Relaxed structures from a DFT study of N on Si's site at the 90° Shockley partial in Si (Fd-3m)

They can include metastable forms and reference structures, such as a clean host or a free molecule. Learned potentials proposed many of the starting structures, and made any amorphous part.

The defect in the dipole's cell (NSi575, charge -1), relaxed in r2SCAN:
576
Lattice="18.8602 -18.9094 0.0129 21.0645 18.9094 -0.0214 0 0 15.3992" pbc="T T T"
Si 19.637 -16.156 0.025
Si 21.826 -15.351 0.023
Si 15.061 -13.026 0.023
Si 21.74 -12.994 0.018
Si 17.283 -12.219 0.022
Si 23.925 -12.162 0.014
Si 10.549 -9.879 0.023
Si 17.261 -9.85 0.017
Si 23.907 -9.822 0.012
Si 19.489 -9.059 0.015
Si 19.526 -6.697 0.015
Si 26.128 -6.705 0.003
Si 28.34 -5.956 0.019
Si 8.258 -5.889 0.014
Si 15.071 -5.902 0.009
Si 21.756 -5.905 0.013
Si 8.181 -3.514 0.002
Si 15.17 -3.535 0.008
Si 21.872 -3.546 0.018
Si 3.667 -2.76 0.025
Si 17.446 -2.76 0.01
Si 24.112 -2.756 0.022
Si 17.736 -0.409 0.016
Si 1.072 0.389 0.037
Si 19.975 0.392 0.001
Si 34.002 2.634 0.047
Si 20.258 2.742 0.01
Si 7.339 2.792 0.004
Si 13.741 2.894 0.016
Si 22.508 3.538 0.014
Si 36.205 3.512 0.017
Si 15.95 3.607 0.007
Si 29.36 5.814 0.032
Si 16.012 5.944 0.005
Si 22.616 5.897 0.008
Si 31.607 6.627 0.009
Si 18.226 6.704 0.001
Si 24.861 6.672 0.015
Si 18.249 9.048 -0.003
Si 24.891 9.04 0.007
Si 13.865 9.791 -0.011
Si 20.455 9.843 -0.004
Si 27.128 9.822 0.021
Si 20.42 12.199 -0.009
Si 27.101 12.199 0.005
Si 22.627 12.991 -0.004
Si 22.521 15.35 -0.003
Si 18.081 16.113 -0.005
Si 28.522 -3.637 0.13
Si 3.341 -0.399 0.087
Si 7.626 0.428 0.074
Si 29.329 3.415 0.069
Si 13.345 0.612 0.265
Si 30.841 -3.109 0.359
Si 31.108 -0.774 0.8
Si 11.132 0.617 1.258
N 31.913 -4.025 1.464
Si 33.286 -0.779 1.732
Si 31.701 -5.755 1.814
Si 11.719 -3.429 1.809
Si 33.444 -3.149 1.841
Si 10.576 2.87 1.761
Si 18.518 -15.354 1.95
Si 18.421 -12.997 1.944
Si 25.045 -12.935 1.924
Si 13.891 -12.271 1.945
Si 20.629 -12.201 1.94
Si 13.893 -9.875 1.935
Si 20.603 -9.844 1.937
Si 27.238 -9.763 1.904
Si 9.431 -9.051 1.949
Si 16.133 -9.071 1.944
Si 22.813 -9.04 1.936
Si 29.465 -9 1.918
Si 16.17 -6.693 1.945
Si 22.847 -6.69 1.937
Si 9.435 -6.645 1.934
Si 29.502 -6.648 1.918
Si 18.418 -5.912 1.941
Si 25.063 -5.903 1.93
Si 11.687 -5.83 1.873
Si 25.179 -3.554 1.943
Si 18.527 -3.547 1.945
Si 20.781 -2.757 1.938
Si 14.058 -2.705 1.912
Si 21.045 -0.404 1.919
Si 27.62 -0.442 1.915
Si 23.314 0.385 1.875
Si 37.692 0.384 1.924
Si 23.619 2.734 1.928
Si 4.083 2.769 1.937
Si 16.964 2.755 1.937
Si 32.716 3.361 1.941
Si 19.192 3.541 1.936
Si 25.913 3.484 1.933
Si 6.235 3.625 1.907
Si 12.71 3.732 1.921
Si 32.717 5.78 1.931
Si 19.296 5.895 1.928
Si 25.987 5.86 1.93
Si 12.734 6.04 1.927
Si 14.947 6.747 1.932
Si 21.521 6.692 1.931
Si 8.366 6.81 1.861
Si 28.267 9.019 1.944
Si 14.949 9.077 1.932
Si 21.554 9.052 1.925
Si 17.154 9.842 1.919
Si 23.78 9.841 1.929
Si 17.112 12.181 1.911
Si 23.753 12.207 1.924
Si 19.302 12.978 1.915
Si 25.976 13.004 1.93
Si 19.186 15.327 1.914
Si 21.374 16.136 1.921
Si 21.068 18.496 1.934
Si 16.319 -16.164 1.951
Si 4.826 -3.538 1.952
Si 27.407 -2.801 1.997
Si 7.052 -2.709 1.96
Si 14.527 -0.375 2.011
Si 4.477 0.418 2.005
Si 16.745 0.4 1.964
Si 30.375 2.609 2.044
Si 28.251 6.618 1.971
Si 6.789 -0.34 2.11
Si 29.808 0.306 2.411
Si 11.231 -0.343 3.466
Si 34.224 0.273 3.695
Si 9.468 3.693 3.694
Si 26.119 -9.031 3.833
Si 26.151 -6.698 3.843
Si 12.794 -6.639 3.829
Si 28.365 -5.941 3.838
Si 34.654 -3.66 3.819
Si 10.658 -2.652 3.757
Si 24.29 -0.41 3.834
Si 36.539 -0.434 3.791
Si 26.503 0.358 3.8
Si 33.967 2.657 3.828
Si 13.683 2.783 3.827
Si 36.191 3.505 3.84
Si 9.455 6.021 3.761
Si 18.208 6.684 3.85
Si 11.645 6.792 3.843
Si 18.236 9.033 3.842
Si 11.643 9.116 3.845
Si 24.91 9.054 3.849
Si 20.444 9.833 3.849
Si 13.826 9.919 3.815
Si 20.408 12.189 3.841
Si 27.145 12.246 3.85
Si 13.796 12.278 3.803
Si 22.615 12.981 3.845
Si 22.505 15.338 3.84
Si 17.976 16.118 3.782
Si 19.648 -16.148 3.873
Si 21.834 -15.339 3.873
Si 15.056 -13.032 3.865
Si 21.743 -12.986 3.864
Si 17.281 -12.227 3.866
Si 23.937 -12.179 3.857
Si 10.548 -9.883 3.869
Si 17.263 -9.859 3.863
Si 23.916 -9.832 3.853
Si 19.489 -9.067 3.861
Si 12.777 -9.041 3.852
Si 19.527 -6.705 3.86
Si 15.057 -5.876 3.867
Si 21.753 -5.908 3.859
Si 8.322 -5.81 3.868
Si 21.866 -3.553 3.859
Si 28.492 -3.624 3.894
Si 15.131 -3.498 3.873
Si 8.307 -3.393 3.857
Si 3.644 -2.768 3.866
Si 24.096 -2.765 3.86
Si 17.426 -2.747 3.871
Si 30.621 -2.667 3.92
Si 3.329 -0.406 3.873
Si 17.723 -0.397 3.924
Si 1.095 0.4 3.85
Si 13.428 0.424 3.903
Si 19.995 0.39 3.878
Si 20.271 2.742 3.858
Si 26.984 2.685 3.891
Si 7.296 2.898 3.858
Si 22.523 3.534 3.853
Si 15.899 3.556 3.857
Si 29.355 5.803 3.925
Si 15.989 5.91 3.853
Si 22.628 5.898 3.851
Si 31.606 6.62 3.863
Si 24.876 6.678 3.852
Si 27.15 9.853 3.86
Si 16.02 12.932 3.859
Si 29.325 3.401 3.996
Si 7.701 0.606 4.125
Si 29.841 -0.597 4.656
Si 9.905 0.611 5.126
Si 27.647 -0.577 5.596
Si 10.444 2.857 5.626
Si 11.711 -3.439 5.743
Si 33.389 -0.458 5.739
Si 37.682 0.38 5.707
Si 8.36 6.76 5.711
Si 14.913 9.093 5.745
Si 19.14 15.339 5.72
Si 21.347 16.137 5.743
Si 21.088 18.504 5.744
Si 16.291 -16.169 5.789
Si 18.5 -15.364 5.794
Si 18.413 -13.004 5.793
Si 25.027 -12.938 5.796
Si 13.94 -12.215 5.79
Si 20.623 -12.209 5.79
Si 20.597 -9.853 5.787
Si 13.918 -9.839 5.776
Si 27.204 -9.814 5.754
Si 9.431 -9.057 5.796
Si 16.153 -9.053 5.786
Si 22.807 -9.056 5.778
Si 29.405 -9.04 5.781
Si 9.435 -6.654 5.79
Si 16.185 -6.686 5.782
Si 22.838 -6.709 5.78
Si 29.409 -6.716 5.781
Si 18.431 -5.91 5.784
Si 25.051 -5.932 5.769
Si 31.594 -5.925 5.795
Si 11.682 -5.838 5.768
Si 4.811 -3.555 5.78
Si 18.541 -3.551 5.784
Si 25.124 -3.599 5.789
Si 27.335 -2.877 5.772
Si 20.793 -2.757 5.786
Si 33.66 -2.824 5.788
Si 7.022 -2.711 5.773
Si 14.021 -2.7 5.822
Si 21.064 -0.407 5.797
Si 4.313 0.407 5.825
Si 16.588 0.404 5.848
Si 23.301 0.396 5.785
Si 16.952 2.747 5.783
Si 23.599 2.745 5.789
Si 4.079 2.773 5.785
Si 19.189 3.533 5.779
Si 25.873 3.519 5.794
Si 32.859 3.494 5.793
Si 6.235 3.634 5.801
Si 12.657 3.593 5.75
Si 12.702 5.941 5.752
Si 19.295 5.892 5.774
Si 25.972 5.885 5.788
Si 32.787 5.867 5.78
Si 14.903 6.738 5.756
Si 21.523 6.682 5.776
Si 28.229 6.654 5.818
Si 21.555 9.043 5.771
Si 28.258 9.04 5.793
Si 17.14 9.811 5.765
Si 23.78 9.829 5.775
Si 17.119 12.146 5.767
Si 23.748 12.194 5.767
Si 19.295 12.985 5.759
Si 25.97 12.988 5.772
Si 31.501 -3.602 5.865
Si 6.523 -0.374 5.885
Si 14.265 -0.337 5.948
Si 30.634 2.684 5.92
Si 31.219 0.39 6.231
Si 9.811 -0.374 7.311
Si 10.406 -2.684 7.599
Si 26.734 0.342 7.589
Si 34.504 0.355 7.616
Si 9.463 3.68 7.586
Si 9.442 6.004 7.637
Si 19.634 -16.156 7.721
Si 21.823 -15.351 7.721
Si 15.071 -13.007 7.72
Si 21.738 -12.992 7.715
Si 17.292 -12.209 7.721
Si 23.924 -12.16 7.712
Si 10.551 -9.878 7.723
Si 17.267 -9.842 7.716
Si 23.906 -9.817 7.708
Si 12.786 -9.061 7.703
Si 19.494 -9.055 7.713
Si 26.113 -9.031 7.682
Si 12.816 -6.674 7.68
Si 19.53 -6.693 7.713
Si 26.14 -6.691 7.697
Si 8.259 -5.89 7.714
Si 15.073 -5.902 7.71
Si 21.761 -5.903 7.708
Si 28.351 -5.917 7.711
Si 28.39 -3.57 7.749
Si 34.797 -3.64 7.673
Si 8.181 -3.515 7.701
Si 15.175 -3.534 7.71
Si 21.867 -3.544 7.717
Si 3.656 -2.762 7.711
Si 17.452 -2.762 7.712
Si 24.102 -2.755 7.712
Si 17.739 -0.411 7.716
Si 24.431 -0.409 7.671
Si 36.714 -0.42 7.67
Si 1.07 0.389 7.732
Si 19.977 0.39 7.702
Si 20.26 2.739 7.709
Si 27.014 2.696 7.692
Si 34.01 2.691 7.724
Si 7.339 2.792 7.702
Si 13.741 2.896 7.712
Si 22.51 3.535 7.714
Si 36.219 3.536 7.711
Si 15.947 3.617 7.695
Si 29.358 5.823 7.736
Si 22.618 5.894 7.707
Si 16.005 5.959 7.683
Si 31.61 6.628 7.707
Si 18.224 6.704 7.697
Si 24.863 6.67 7.715
Si 11.646 6.751 7.674
Si 18.245 9.048 7.693
Si 24.893 9.038 7.706
Si 11.644 9.075 7.675
Si 20.451 9.846 7.69
Si 27.13 9.819 7.721
Si 13.845 9.853 7.694
Si 13.816 12.189 7.702
Si 20.417 12.203 7.684
Si 27.103 12.197 7.703
Si 16.02 12.938 7.677
Si 22.625 12.992 7.69
Si 22.505 15.35 7.673
Si 18.09 16.125 7.68
Si 3.338 -0.401 7.781
Si 7.626 0.427 7.773
Si 29.325 3.43 7.771
Si 30.603 -2.851 7.88
Si 13.347 0.613 7.962
Si 31.137 -0.611 8.397
Si 11.133 0.617 8.955
Si 33.339 -0.616 9.388
Si 11.719 -3.429 9.509
Si 10.576 2.869 9.458
Si 16.317 -16.157 9.65
Si 18.519 -15.353 9.649
Si 18.422 -12.995 9.643
Si 25.024 -12.96 9.623
Si 13.896 -12.266 9.645
Si 20.629 -12.201 9.64
Si 13.896 -9.872 9.636
Si 20.602 -9.844 9.636
Si 27.191 -9.817 9.603
Si 16.136 -9.069 9.644
Si 29.408 -9.09 9.616
Si 22.81 -9.043 9.635
Si 29.404 -6.77 9.62
Si 16.173 -6.691 9.645
Si 22.844 -6.692 9.635
Si 9.435 -6.647 9.635
Si 18.422 -5.911 9.641
Si 25.06 -5.908 9.627
Si 11.687 -5.831 9.574
Si 25.149 -3.556 9.645
Si 4.817 -3.538 9.644
Si 33.748 -2.908 9.623
Si 20.791 -2.758 9.647
Si 14.058 -2.704 9.611
Si 21.038 -0.404 9.628
Si 27.61 -0.431 9.613
Si 23.303 0.384 9.589
Si 37.696 0.391 9.624
Si 23.617 2.733 9.633
Si 4.071 2.758 9.636
Si 16.962 2.758 9.626
Si 32.729 3.37 9.645
Si 19.192 3.538 9.633
Si 25.911 3.487 9.64
Si 6.223 3.607 9.606
Si 12.71 3.732 9.617
Si 32.72 5.786 9.632
Si 19.297 5.892 9.622
Si 25.986 5.862 9.636
Si 12.734 6.04 9.621
Si 14.948 6.743 9.617
Si 21.521 6.692 9.627
Si 8.342 6.77 9.559
Si 28.267 9.018 9.648
Si 14.951 9.071 9.611
Si 21.554 9.053 9.619
Si 17.155 9.839 9.616
Si 23.779 9.842 9.625
Si 17.119 12.18 9.61
Si 23.754 12.208 9.618
Si 19.309 12.982 9.612
Si 25.977 13.004 9.626
Si 19.208 15.333 9.602
Si 21.39 16.137 9.611
Si 21.07 18.495 9.631
Si 9.433 -9.055 9.651
Si 31.598 -6.006 9.684
Si 18.533 -3.547 9.651
Si 27.363 -2.788 9.682
Si 7.045 -2.71 9.655
Si 14.527 -0.374 9.71
Si 4.47 0.409 9.703
Si 16.745 0.402 9.659
Si 28.251 6.616 9.679
Si 31.574 -3.684 9.808
Si 6.785 -0.342 9.808
Si 30.378 2.64 9.755
Si 29.81 0.337 10.052
Si 11.23 -0.343 11.164
Si 34.236 0.313 11.414
Si 9.465 3.683 11.394
Si 26.094 -9.069 11.537
Si 12.794 -6.641 11.529
Si 10.654 -2.651 11.455
Si 24.296 -0.412 11.542
Si 36.553 -0.43 11.497
Si 26.513 0.354 11.507
Si 33.977 2.68 11.547
Si 13.682 2.784 11.525
Si 15.9 3.55 11.55
Si 36.201 3.515 11.547
Si 15.993 5.9 11.54
Si 9.45 6.007 11.461
Si 18.21 6.677 11.544
Si 11.642 6.772 11.544
Si 18.243 9.024 11.534
Si 11.641 9.091 11.545
Si 24.907 9.057 11.549
Si 13.861 9.807 11.549
Si 20.448 9.832 11.544
Si 20.419 12.188 11.535
Si 27.143 12.248 11.549
Si 16.027 12.94 11.543
Si 22.623 12.98 11.541
Si 22.509 15.337 11.541
Si 18.108 16.134 11.53
Si 19.642 -16.153 11.575
Si 21.828 -15.347 11.573
Si 15.061 -13.026 11.566
Si 21.734 -12.996 11.565
Si 17.285 -12.223 11.567
Si 23.926 -12.196 11.558
Si 10.548 -9.889 11.573
Si 17.265 -9.857 11.564
Si 23.895 -9.852 11.556
Si 19.491 -9.065 11.562
Si 12.776 -9.044 11.553
Si 19.528 -6.704 11.561
Si 26.102 -6.741 11.551
Si 28.318 -6.043 11.55
Si 15.057 -5.877 11.568
Si 21.755 -5.908 11.561
Si 8.321 -5.81 11.567
Si 28.341 -3.736 11.588
Si 21.879 -3.553 11.574
Si 34.823 -3.629 11.562
Si 15.13 -3.498 11.573
Si 8.302 -3.393 11.555
Si 3.646 -2.771 11.566
Si 24.117 -2.767 11.587
Si 17.426 -2.745 11.572
Si 3.325 -0.41 11.575
Si 17.717 -0.393 11.625
Si 1.09 0.396 11.554
Si 13.427 0.425 11.602
Si 19.989 0.391 11.584
Si 20.268 2.743 11.559
Si 26.985 2.684 11.598
Si 7.292 2.89 11.557
Si 22.519 3.536 11.554
Si 29.356 5.796 11.636
Si 22.626 5.901 11.551
Si 31.608 6.611 11.57
Si 24.873 6.681 11.553
Si 27.148 9.855 11.561
Si 13.847 12.126 11.561
Si 30.471 -2.878 11.747
Si 29.327 3.39 11.718
Si 7.698 0.6 11.825
Si 29.909 -0.628 12.256
Si 9.903 0.607 12.826
Si 27.701 -0.622 13.256
Si 10.442 2.852 13.328
Si 11.707 -3.439 13.441
Si 33.396 -0.481 13.446
Si 37.675 0.377 13.422
Si 8.358 6.749 13.412
Si 17.142 12.134 13.441
Si 16.291 -16.171 13.497
Si 18.5 -15.367 13.499
Si 18.411 -13.007 13.495
Si 25.024 -12.945 13.497
Si 13.931 -12.231 13.493
Si 20.621 -12.212 13.493
Si 20.594 -9.855 13.49
Si 13.912 -9.85 13.477
Si 27.2 -9.828 13.457
Si 9.429 -9.057 13.496
Si 16.148 -9.06 13.486
Si 22.804 -9.059 13.483
Si 29.406 -9.067 13.483
Si 9.433 -6.654 13.489
Si 16.182 -6.69 13.482
Si 22.83 -6.711 13.486
Si 29.411 -6.748 13.493
Si 31.622 -6.02 13.493
Si 18.428 -5.911 13.485
Si 25.043 -5.938 13.48
Si 11.681 -5.838 13.467
Si 4.81 -3.555 13.484
Si 18.539 -3.55 13.485
Si 25.165 -3.604 13.523
Si 20.793 -2.757 13.491
Si 33.715 -2.838 13.47
Si 7.021 -2.712 13.474
Si 14.017 -2.699 13.521
Si 21.065 -0.406 13.499
Si 4.311 0.404 13.526
Si 16.583 0.407 13.549
Si 23.305 0.397 13.489
Si 16.95 2.75 13.483
Si 23.598 2.747 13.49
Si 4.077 2.769 13.486
Si 19.187 3.534 13.479
Si 25.873 3.52 13.497
Si 32.847 3.452 13.516
Si 6.233 3.628 13.502
Si 12.655 3.586 13.453
Si 32.776 5.838 13.491
Si 12.702 5.933 13.458
Si 19.294 5.892 13.474
Si 25.97 5.887 13.488
Si 14.92 6.683 13.467
Si 21.521 6.684 13.476
Si 28.228 6.655 13.521
Si 14.948 9.017 13.464
Si 21.554 9.044 13.471
Si 28.257 9.042 13.493
Si 17.155 9.797 13.458
Si 23.779 9.831 13.475
Si 23.748 12.196 13.468
Si 19.315 12.977 13.456
Si 25.969 12.99 13.473
Si 19.199 15.333 13.465
Si 21.388 16.138 13.469
Si 21.087 18.501 13.452
Si 31.585 -3.699 13.607
Si 27.405 -2.914 13.551
Si 6.521 -0.376 13.587
Si 14.261 -0.336 13.648
Si 30.628 2.6 13.638
Si 31.204 0.26 13.974
Si 9.811 -0.375 15.012
Si 10.405 -2.684 15.299
Si 26.784 0.326 15.272
Si 9.463 3.68 15.288
Si 9.443 6.004 15.341
Si 16.044 12.911 15.345
Si 12.784 -9.063 15.403
Si 26.114 -9.039 15.385
Si 12.815 -6.675 15.379
Si 34.789 -3.669 15.388
Si 24.46 -0.413 15.356
Si 36.699 -0.436 15.379
Si 34.464 0.27 15.373
Si 27.021 2.687 15.385
Si 11.645 6.748 15.38
Si 11.65 9.071 15.383
Si 13.862 12.108 15.382
